Relaxed structures from a DFT study of interstitial Co at the 30° Shockley partial in Si (Fd-3m)

They can include metastable forms and reference structures, such as a clean host or a free molecule. Learned potentials proposed many of the starting structures, and made any amorphous part.

The defect in the dipole's cell (CoSi576, charge +1, net moment 2 μB), relaxed in r2SCAN:
577
Lattice="20.5541 -18.8822 0.9265 19.5229 18.8822 -0.7957 0 0 15.3992" pbc="T T T"
Si 11.993 9.026 -0.312
Si 27.563 9.835 -0.275
Si 25.379 6.679 -0.182
Si 25.359 9.028 -0.19
Si 14.233 9.805 -0.2
Si 14.261 12.172 -0.179
Si 16.551 3.531 -0.082
Si 23.226 3.536 -0.074
Si 16.5 5.887 -0.148
Si 23.17 5.888 -0.128
Si 18.724 6.667 -0.122
Si 18.706 9.024 -0.138
Si 20.929 9.807 -0.136
Si 20.939 12.164 -0.107
Si 16.501 12.95 -0.116
Si 23.157 12.95 -0.135
Si 23.193 15.307 -0.068
Si 21.02 2.742 -0.043
Si 16.561 15.309 -0.042
Si 18.801 16.106 -0.02
Si 12.38 -0.409 0.142
Si 18.924 -0.395 0.091
Si 14.553 0.389 0.071
Si 21.133 0.389 0.075
Si 12.424 -2.776 0.265
Si 25.765 -2.739 0.265
Si 28.092 -6.657 0.412
Si 10.288 -6.03 0.43
Si 10.284 -3.722 0.433
Si 8.046 -6.716 0.549
Si 30.327 -5.834 0.517
Si 30.332 -3.438 0.468
Si 5.876 -2.769 0.667
Si 32.617 -2.752 0.817
Si 5.951 -0.389 0.845
Si 3.786 0.411 0.937
Si 39.55 -0.408 1.066
Si 37.358 0.396 1.117
Si 32.942 -0.419 1.193
Si 4.062 2.765 1.161
Si 6.33 3.53 1.242
Si 6.376 5.895 1.321
Si 33.114 3.606 1.415
Si 33.136 5.948 1.461
Si 8.625 6.646 1.521
Si 30.895 2.909 1.581
Si 28.689 6.737 1.582
Si 28.684 9.075 1.623
Si 10.875 9.836 1.586
Si 9.185 -0.622 1.714
Si 10.949 2.694 1.681
Si 13.136 5.878 1.684
Si 26.499 5.907 1.732
Si 15.357 9.027 1.739
Si 24.252 9.801 1.747
Si 13.173 3.515 1.764
Si 26.551 3.554 1.778
Si 19.842 5.882 1.812
Si 15.367 6.666 1.761
Si 22.059 6.666 1.799
Si 22.036 9.019 1.786
Si 17.589 9.807 1.784
Si 17.607 12.167 1.812
Si 24.253 12.151 1.772
Si 19.835 12.953 1.826
Si 28.872 -0.353 1.934
Si 30.98 0.59 1.868
Si 17.681 2.744 1.866
Si 24.351 2.755 1.851
Si 19.899 3.527 1.871
Si 19.887 15.31 1.899
Si 22.111 16.107 1.88
Si 15.599 -0.399 2.044
Si 22.296 -0.395 1.994
Si 11.246 0.369 2.038
Si 17.806 0.392 2.008
Si 24.509 0.404 1.953
Si 17.96 -16.115 2.089
Si 20.187 -15.319 2.075
Si 20.239 -12.96 2.149
Si 20.186 -3.53 2.118
Si 15.729 -2.752 2.13
Si 22.407 -2.749 2.127
Si 15.824 -12.154 2.195
Si 22.469 -12.176 2.168
Si 15.823 -9.804 2.224
Si 22.489 -9.814 2.199
Si 18.041 -9.023 2.191
Si 24.723 -9.035 2.248
Si 18.019 -6.669 2.18
Si 24.717 -6.669 2.228
Si 13.573 -5.902 2.24
Si 20.239 -5.886 2.173
Si 13.529 -3.548 2.192
Si 26.921 -3.507 2.232
Si 11.389 -9.058 2.34
Si 26.95 -5.879 2.309
Si 9.169 -2.881 2.325
Si 29.152 -2.689 2.341
Si 29.2 -9.854 2.407
Si 11.376 -6.72 2.366
Si 31.45 -6.663 2.474
Si 6.94 -5.951 2.494
Si 6.96 -3.613 2.542
Si 33.701 -5.916 2.664
Si 33.748 -3.552 2.742
Si 7.255 0.368 2.693
Si 36.012 -2.777 2.816
Si 2.716 -0.406 2.856
Si 0.525 0.399 2.908
Si 36.274 -0.419 3.034
Si 34.101 0.393 3.114
Si 7.476 2.707 3.151
Si 34.184 2.767 3.295
Co 29.742 1.612 3.382
Si 32.052 6.736 3.41
Si 9.747 3.433 3.538
Si 29.797 3.831 3.512
Si 9.752 5.824 3.48
Si 29.795 6.116 3.53
Si 11.992 9.026 3.538
Si 11.987 6.646 3.582
Si 27.578 9.818 3.579
Si 14.318 2.736 3.73
Si 27.65 2.803 3.706
Si 16.494 5.883 3.702
Si 23.18 5.885 3.722
Si 18.72 6.664 3.728
Si 25.391 6.674 3.67
Si 18.705 9.022 3.711
Si 25.367 9.027 3.662
Si 14.231 9.809 3.653
Si 20.929 9.808 3.713
Si 14.253 12.177 3.678
Si 20.944 12.166 3.74
Si 16.494 12.952 3.739
Si 23.166 12.952 3.712
Si 21.029 2.743 3.805
Si 16.544 3.525 3.77
Si 23.239 3.53 3.777
Si 16.548 15.312 3.817
Si 23.215 15.311 3.776
Si 18.786 16.105 3.836
Si 18.961 -0.394 3.924
Si 25.603 -0.359 3.92
Si 21.168 0.39 3.906
Si 21.272 -16.115 3.993
Si 16.874 -15.315 4.036
Si 23.515 -15.322 4.019
Si 19.062 -2.748 4.031
Si 12.227 -0.427 4.047
Si 14.441 0.386 3.951
Si 27.842 0.368 3.953
Si 16.912 -12.957 4.105
Si 23.574 -12.962 4.096
Si 19.134 -12.171 4.082
Si 19.146 -9.812 4.113
Si 21.372 -9.029 4.12
Si 21.358 -6.668 4.106
Si 16.908 -5.888 4.106
Si 23.588 -5.887 4.138
Si 16.852 -3.535 4.054
Si 23.544 -3.523 4.075
Si 12.417 -2.772 4.122
Si 25.774 -2.725 4.122
Si 25.816 -12.189 4.162
Si 12.514 -9.815 4.238
Si 25.843 -9.821 4.187
Si 14.72 -9.02 4.16
Si 14.696 -6.672 4.154
Si 28.083 -9.044 4.305
Si 28.091 -6.663 4.261
Si 10.245 -5.911 4.289
Si 10.225 -3.55 4.297
Si 30.345 -3.46 4.329
Si 8.044 -6.718 4.402
Si 30.331 -5.849 4.364
Si 5.917 -2.789 4.508
Si 6.132 -0.427 4.632
Si 32.629 -2.753 4.665
Si 3.923 0.393 4.74
Si 39.487 -0.408 4.949
Si 32.954 -0.415 4.995
Si 37.292 0.395 5.014
Si 30.856 0.534 4.981
Si 4.081 2.756 5.001
Si 6.344 3.52 5.076
Si 33.094 3.595 5.232
Si 6.384 5.888 5.162
Si 33.126 5.938 5.317
Si 30.882 2.836 5.375
Si 8.63 6.644 5.367
Si 10.875 9.835 5.437
Si 10.922 2.681 5.546
Si 13.126 5.867 5.537
Si 28.688 6.735 5.511
Si 28.685 9.072 5.501
Si 13.158 3.5 5.618
Si 26.555 3.534 5.649
Si 26.498 5.893 5.591
Si 15.36 6.658 5.611
Si 22.06 6.664 5.646
Si 15.355 9.021 5.587
Si 22.036 9.017 5.633
Si 17.588 9.803 5.632
Si 24.251 9.799 5.596
Si 24.249 12.148 5.625
Si 17.685 2.745 5.711
Si 24.348 2.747 5.712
Si 19.901 3.527 5.717
Si 19.844 5.882 5.658
Si 17.611 12.163 5.658
Si 19.839 12.952 5.672
Si 19.894 15.31 5.74
Si 22.121 16.108 5.719
Si 15.634 -0.399 5.849
Si 17.832 0.393 5.828
Si 24.468 0.394 5.836
Si 17.945 -16.117 5.948
Si 20.174 -15.32 5.93
Si 28.96 -0.478 5.895
Si 22.264 -0.4 5.856
Si 20.23 -12.963 6.001
Si 15.816 -12.162 6.044
Si 22.46 -12.178 6.02
Si 22.482 -9.819 6.049
Si 18.036 -9.028 6.043
Si 18.014 -6.673 6.034
Si 20.234 -5.891 6.025
Si 13.535 -3.553 6.04
Si 20.18 -3.535 5.969
Si 15.733 -2.753 5.971
Si 22.399 -2.754 5.979
Si 11.091 0.35 5.987
Si 15.818 -9.81 6.077
Si 24.715 -9.044 6.1
Si 24.707 -6.683 6.079
Si 13.577 -5.905 6.083
Si 26.905 -3.543 6.087
Si 11.389 -9.063 6.17
Si 11.379 -6.726 6.169
Si 26.939 -5.904 6.159
Si 29.15 -2.789 6.216
Si 29.201 -9.856 6.257
Si 31.446 -6.666 6.331
Si 6.934 -5.954 6.349
Si 9.144 -2.871 6.303
Si 6.943 -3.617 6.42
Si 33.692 -5.906 6.524
Si 33.735 -3.539 6.608
Si 7.093 0.397 6.645
Si 35.994 -2.769 6.676
Si 2.775 -0.404 6.65
Si 0.581 0.398 6.714
Si 36.145 -0.404 6.923
Si 9.143 -0.619 6.958
Si 33.93 0.411 7.016
Si 7.448 2.726 7.021
Si 34.135 2.774 7.146
Si 9.745 5.829 7.334
Si 32.023 6.715 7.265
Si 9.732 3.441 7.394
Si 29.823 3.559 7.374
Si 29.819 5.916 7.387
Si 11.984 6.646 7.433
Si 11.993 9.024 7.388
Si 27.563 9.833 7.431
Si 16.499 5.886 7.55
Si 25.381 6.671 7.521
Si 25.361 9.022 7.511
Si 14.233 9.804 7.5
Si 14.26 12.171 7.521
Si 14.331 2.736 7.576
Si 27.65 2.749 7.575
Si 16.551 3.531 7.616
Si 23.228 3.531 7.629
Si 23.171 5.884 7.574
Si 18.724 6.666 7.577
Si 18.706 9.023 7.56
Si 20.929 9.807 7.562
Si 20.939 12.164 7.59
Si 16.501 12.949 7.583
Si 23.157 12.951 7.563
Si 23.194 15.307 7.63
Si 27.796 0.4 7.729
Si 21.02 2.741 7.655
Si 16.561 15.309 7.656
Si 18.801 16.105 7.679
Si 21.284 -16.116 7.834
Si 12.38 -0.409 7.84
Si 18.922 -0.397 7.782
Si 25.6 -0.409 7.765
Si 14.553 0.39 7.769
Si 21.13 0.387 7.763
Si 16.843 -15.321 7.886
Si 23.524 -15.325 7.859
Si 23.577 -12.965 7.939
Si 19.125 -12.177 7.933
Si 16.843 -3.536 7.906
Si 23.527 -3.543 7.925
Si 19.052 -2.751 7.882
Si 16.901 -12.963 7.957
Si 25.82 -12.197 8.007
Si 19.142 -9.819 7.964
Si 25.842 -9.829 8.035
Si 14.706 -9.033 8.012
Si 21.366 -9.036 7.971
Si 14.683 -6.682 8.006
Si 21.352 -6.679 7.957
Si 16.895 -5.891 7.957
Si 23.578 -5.901 7.988
Si 12.423 -2.776 7.965
Si 25.752 -2.76 7.972
Si 12.492 -9.819 8.09
Si 28.086 -6.673 8.116
Si 10.288 -6.031 8.132
Si 10.284 -3.723 8.133
Si 28.081 -9.051 8.156
Si 30.329 -5.872 8.232
Si 30.34 -3.494 8.198
Si 8.047 -6.718 8.25
Si 5.877 -2.769 8.364
Si 32.602 -2.729 8.534
Si 5.953 -0.388 8.541
Si 3.789 0.411 8.633
Si 39.547 -0.408 8.758
Si 37.355 0.396 8.808
Si 4.062 2.765 8.86
Si 6.33 3.53 8.942
Si 32.809 -0.381 8.963
Si 6.375 5.893 9.021
Si 33.107 3.605 9.119
Si 33.129 5.945 9.17
Si 8.625 6.643 9.222
Si 30.898 2.872 9.333
Si 28.691 6.729 9.306
Si 28.684 9.066 9.327
Si 10.878 9.825 9.291
Si 9.186 -0.621 9.414
Si 10.95 2.695 9.381
Si 13.136 5.878 9.384
Si 26.5 5.898 9.436
Si 15.358 9.025 9.437
Si 24.251 9.801 9.445
Si 13.174 3.515 9.464
Si 26.539 3.543 9.497
Si 19.841 5.881 9.51
Si 15.367 6.664 9.46
Si 22.057 6.666 9.498
Si 22.036 9.019 9.484
Si 17.59 9.806 9.482
Si 17.609 12.166 9.509
Si 24.253 12.151 9.47
Si 19.837 12.952 9.524
Si 17.68 2.743 9.564
Si 24.342 2.744 9.557
Si 19.897 3.526 9.569
Si 19.89 15.309 9.596
Si 22.113 16.108 9.577
Si 15.599 -0.399 9.742
Si 22.26 -0.404 9.692
Si 28.824 -0.392 9.698
Si 11.247 0.369 9.737
Si 17.806 0.391 9.704
Si 24.458 0.389 9.664
Si 17.953 -16.118 9.784
Si 20.18 -15.321 9.77
Si 20.235 -12.964 9.847
Si 20.176 -3.538 9.818
Si 15.728 -2.753 9.829
Si 22.393 -2.757 9.828
Si 15.817 -12.159 9.898
Si 22.465 -12.181 9.866
Si 15.82 -9.809 9.926
Si 22.484 -9.821 9.898
Si 18.036 -9.027 9.891
Si 24.717 -9.044 9.948
Si 18.014 -6.674 9.88
Si 24.707 -6.683 9.929
Si 13.571 -5.903 9.94
Si 20.231 -5.892 9.873
Si 13.528 -3.55 9.891
Si 26.9 -3.536 9.937
Si 11.386 -9.062 10.043
Si 26.938 -5.899 10.012
Si 9.169 -2.88 10.024
Si 29.126 -2.721 10.032
Si 30.886 0.614 9.96
Si 29.2 -9.858 10.109
Si 11.375 -6.724 10.066
Si 31.456 -6.68 10.184
Si 6.939 -5.948 10.193
Si 6.959 -3.611 10.241
Si 33.702 -5.914 10.364
Si 33.75 -3.549 10.438
Si 7.255 0.368 10.393
Si 36.015 -2.778 10.514
Si 2.721 -0.406 10.55
Si 0.533 0.399 10.598
Si 36.289 -0.422 10.726
Si 34.123 0.381 10.805
Si 7.476 2.707 10.851
Si 34.195 2.762 10.994
Si 32.025 6.719 11.114
Si 9.747 3.432 11.238
Si 29.788 3.72 11.226
Si 9.752 5.823 11.181
Si 29.784 6.03 11.234
Si 11.995 9.021 11.242
Si 11.988 6.643 11.284
Si 27.575 9.825 11.275
Si 14.319 2.736 11.43
Si 27.652 2.769 11.418
Si 16.495 5.882 11.401
Si 23.177 5.886 11.421
Si 18.72 6.665 11.427
Si 25.386 6.679 11.367
Si 18.706 9.022 11.41
Si 25.365 9.029 11.359
Si 14.233 9.805 11.351
Si 20.929 9.809 11.412
Si 14.258 12.173 11.373
Si 20.944 12.166 11.439
Si 16.499 12.949 11.437
Si 23.166 12.953 11.411
Si 21.022 2.742 11.504
Si 16.545 3.525 11.469
Si 23.228 3.532 11.477
Si 16.555 15.308 11.512
Si 23.215 15.311 11.475
Si 18.792 16.104 11.533
Si 18.95 -0.396 11.625
Si 25.523 -0.401 11.629
Si 21.15 0.389 11.609
Si 27.695 0.402 11.58
Si 21.272 -16.115 11.688
Si 16.878 -15.315 11.735
Si 23.514 -15.321 11.717
Si 19.057 -2.75 11.732
Si 12.229 -0.427 11.747
Si 14.444 0.386 11.651
Si 16.915 -12.958 11.804
Si 23.574 -12.962 11.794
Si 19.134 -12.173 11.781
Si 19.144 -9.815 11.813
Si 21.368 -9.034 11.82
Si 21.35 -6.677 11.807
Si 16.903 -5.891 11.806
Si 23.576 -5.9 11.838
Si 16.849 -3.539 11.754
Si 23.525 -3.543 11.775
Si 12.417 -2.772 11.821
Si 25.744 -2.748 11.821
Si 25.816 -12.189 11.862
Si 12.508 -9.831 11.938
Si 25.843 -9.821 11.887
Si 14.713 -9.027 11.86
Si 14.693 -6.678 11.853
Si 28.084 -9.044 12.006
Si 28.093 -6.664 11.962
Si 10.245 -5.91 11.987
Si 10.226 -3.55 11.996
Si 30.346 -3.46 12.013
Si 8.043 -6.713 12.1
Si 30.332 -5.848 12.064
Si 5.917 -2.788 12.208
Si 6.13 -0.426 12.332
Si 32.633 -2.741 12.357
Si 3.921 0.393 12.44
Si 30.937 0.617 12.424
Si 39.508 -0.41 12.641
Si 32.99 -0.407 12.701
Si 37.323 0.397 12.696
Si 4.08 2.757 12.7
Si 6.344 3.52 12.776
Si 33.132 3.615 12.94
Si 6.384 5.889 12.862
Si 33.14 5.953 13.013
Si 30.93 2.876 13.056
Si 8.63 6.645 13.067
Si 10.875 9.839 13.138
Si 10.922 2.681 13.246
Si 13.127 5.865 13.238
Si 28.686 6.744 13.186
Si 28.683 9.077 13.192
Si 13.159 3.499 13.319
Si 26.536 3.553 13.336
Si 26.495 5.907 13.288
Si 15.361 6.657 13.311
Si 22.058 6.667 13.344
Si 15.357 9.02 13.286
Si 22.035 9.02 13.333
Si 17.589 9.803 13.332
Si 24.249 9.802 13.294
Si 24.248 12.15 13.325
Si 28.996 -0.352 13.423
Si 17.684 2.745 13.412
Si 24.34 2.749 13.409
Si 19.9 3.528 13.418
Si 19.843 5.883 13.359
Si 17.612 12.162 13.358
Si 19.84 12.951 13.372
Si 19.895 15.309 13.441
Si 22.122 16.108 13.419
Si 17.831 0.393 13.533
Si 24.435 0.394 13.54
Si 17.956 -16.116 13.644
Si 20.182 -15.317 13.628
Si 15.634 -0.399 13.551
Si 22.243 -0.401 13.562
Si 20.236 -12.959 13.7
Si 15.826 -12.152 13.743
Si 22.465 -12.173 13.719
Si 22.488 -9.813 13.749
Si 18.039 -9.024 13.742
Si 18.015 -6.671 13.734
Si 20.233 -5.89 13.725
Si 13.535 -3.553 13.74
Si 20.177 -3.536 13.67
Si 15.733 -2.753 13.671
Si 22.393 -2.754 13.68
Si 11.091 0.35 13.687
Si 15.823 -9.803 13.775
Si 24.722 -9.033 13.799
Si 24.718 -6.669 13.777
Si 13.577 -5.905 13.782
Si 26.922 -3.51 13.777
Si 11.387 -9.062 13.866
Si 11.379 -6.725 13.867
Si 26.952 -5.879 13.856
Si 29.158 -2.687 13.858
Si 29.202 -9.854 13.957
Si 31.448 -6.659 14.029
Si 6.933 -5.952 14.048
Si 9.143 -2.87 14.002
Si 6.942 -3.616 14.121
Si 33.697 -5.911 14.216
Si 33.745 -3.546 14.291
Si 7.09 0.396 14.346
Si 36.005 -2.773 14.37
Si 2.777 -0.404 14.353
Si 0.582 0.399 14.417
Si 36.2 -0.409 14.604
Si 9.142 -0.618 14.658
Si 34.014 0.423 14.672
Si 7.447 2.725 14.72
Si 34.166 2.785 14.848
Si 29.832 3.588 15.038
Si 9.745 5.829 15.034
Si 32.029 6.724 14.957
Si 9.731 3.441 15.093
Si 29.821 5.938 15.058
Si 11.984 6.647 15.133
Si 27.657 2.774 15.249
Si 27.837 0.426 15.348
Si 14.332 2.736 15.277
Si 25.63 -0.39 15.434
Si 21.286 -16.115 15.535
Si 16.866 -15.315 15.588
Si 23.526 -15.323 15.559
Si 23.58 -12.962 15.639
Si 19.134 -12.171 15.633
Si 16.844 -3.534 15.606
Si 23.539 -3.532 15.621
Si 19.054 -2.749 15.584
Si 16.912 -12.957 15.654
Si 25.823 -12.192 15.707
Si 19.148 -9.813 15.663
Si 25.846 -9.822 15.734
Si 14.709 -9.028 15.71
Si 21.372 -9.03 15.67
Si 14.684 -6.678 15.706
Si 21.359 -6.672 15.655
Si 16.896 -5.888 15.657
Si 23.586 -5.89 15.686
Si 12.495 -9.812 15.786
Si 28.085 -9.04 15.854
